Relaxed point defects in CaRbAu2As2 (P63/mmc)

Each is one defect in a periodic cell, named by the atoms that it adds and removes. Nearby atoms may have rearranged, and its site needn't be the most stable one. Unless it was free, the lattice is the bulk crystal's, which may come from another functional.

One Ca vacancy (As28Au28Ca13Rb14), relaxed in r2SCAN:
83
Lattice="-8.7069 -7.5404 0 10.8837 -3.7702 0 0 0 19.161" pbc="T T T"
Ca -4.139 -7.67 0.002
Ca 4.335 -7.284 0.011
Ca -2.14 -3.739 -0.001
Au -6.648 -6.34 1.323
Au 0.099 -10.114 1.959
As 2.203 -8.776 2.044
Au -2.194 -6.261 1.998
Au 2.15 -6.28 2.025
Au 6.529 -6.333 2.04
As -4.425 -5.083 2.046
Au 4.387 -2.493 2.022
Au 0.039 -2.405 1.959
As 2.229 -1.228 2.049
As -2.096 -8.816 2.121
As 8.678 -5.062 2.11
As -0.013 -4.972 2.076
As 4.358 -5.002 2.144
Rb -8.671 -7.521 4.746
Rb 4.366 -7.568 4.775
Rb -4.355 -7.523 4.773
Rb 0.004 -7.539 4.783
Rb -2.162 -3.775 4.791
Rb 2.165 -3.761 4.786
Rb 6.547 -3.762 4.8
As -2.174 -8.797 7.464
As 2.18 -8.798 7.454
As -4.351 -5.027 7.466
As 0.004 -5.027 7.47
As 4.356 -5.028 7.46
As 8.712 -5.027 7.456
As 2.179 -1.255 7.454
Au 0.005 -10.055 7.579
Au -6.528 -6.284 7.589
Au -2.174 -6.284 7.58
Au 2.181 -6.285 7.576
Au 6.534 -6.283 7.578
Au 0.003 -2.511 7.58
Au 4.355 -2.513 7.576
Ca -4.349 -7.544 9.583
Ca 0.001 -7.541 9.577
Ca 4.355 -7.537 9.582
Ca -2.177 -3.772 9.578
Ca 2.179 -3.773 9.576
Ca 6.53 -3.771 9.575
Ca -0.002 -0.002 9.581
Au -2.175 -8.8 11.578
Au 2.178 -8.801 11.582
Au -4.358 -5.033 11.584
Au -0.002 -5.028 11.576
Au 4.352 -5.028 11.577
Au 8.705 -5.03 11.574
Au 2.174 -1.256 11.581
As 0.002 -10.058 11.689
As -6.533 -6.286 11.743
As -2.179 -6.287 11.69
As 2.177 -6.287 11.687
As 6.527 -6.289 11.686
As -0.002 -2.515 11.691
As 4.352 -2.513 11.686
Rb -4.355 -7.553 14.392
Rb 0.01 -7.532 14.362
Rb 4.339 -7.534 14.405
Rb -2.203 -3.779 14.37
Rb 2.169 -3.767 14.361
Rb 6.531 -3.791 14.352
Rb -0.017 -0.015 14.411
As 0.003 -10.075 17.019
As -2.22 -6.283 17.029
As 2.165 -6.299 17.038
As 6.517 -6.306 17.046
As 0.003 -2.538 17.009
As 4.319 -2.483 17.041
Au -2.148 -8.828 17.081
Au -0.025 -5.04 17.143
Au 4.351 -4.984 17.132
Au 8.722 -5.045 17.153
Au 2.165 -8.829 17.292
Au -4.456 -5.075 17.325
Au 2.12 -1.221 17.294
As -6.628 -6.324 17.836
Ca 6.586 -3.782 19.147
Ca -0.032 -7.54 19.154
Ca 2.152 -3.783 19.159
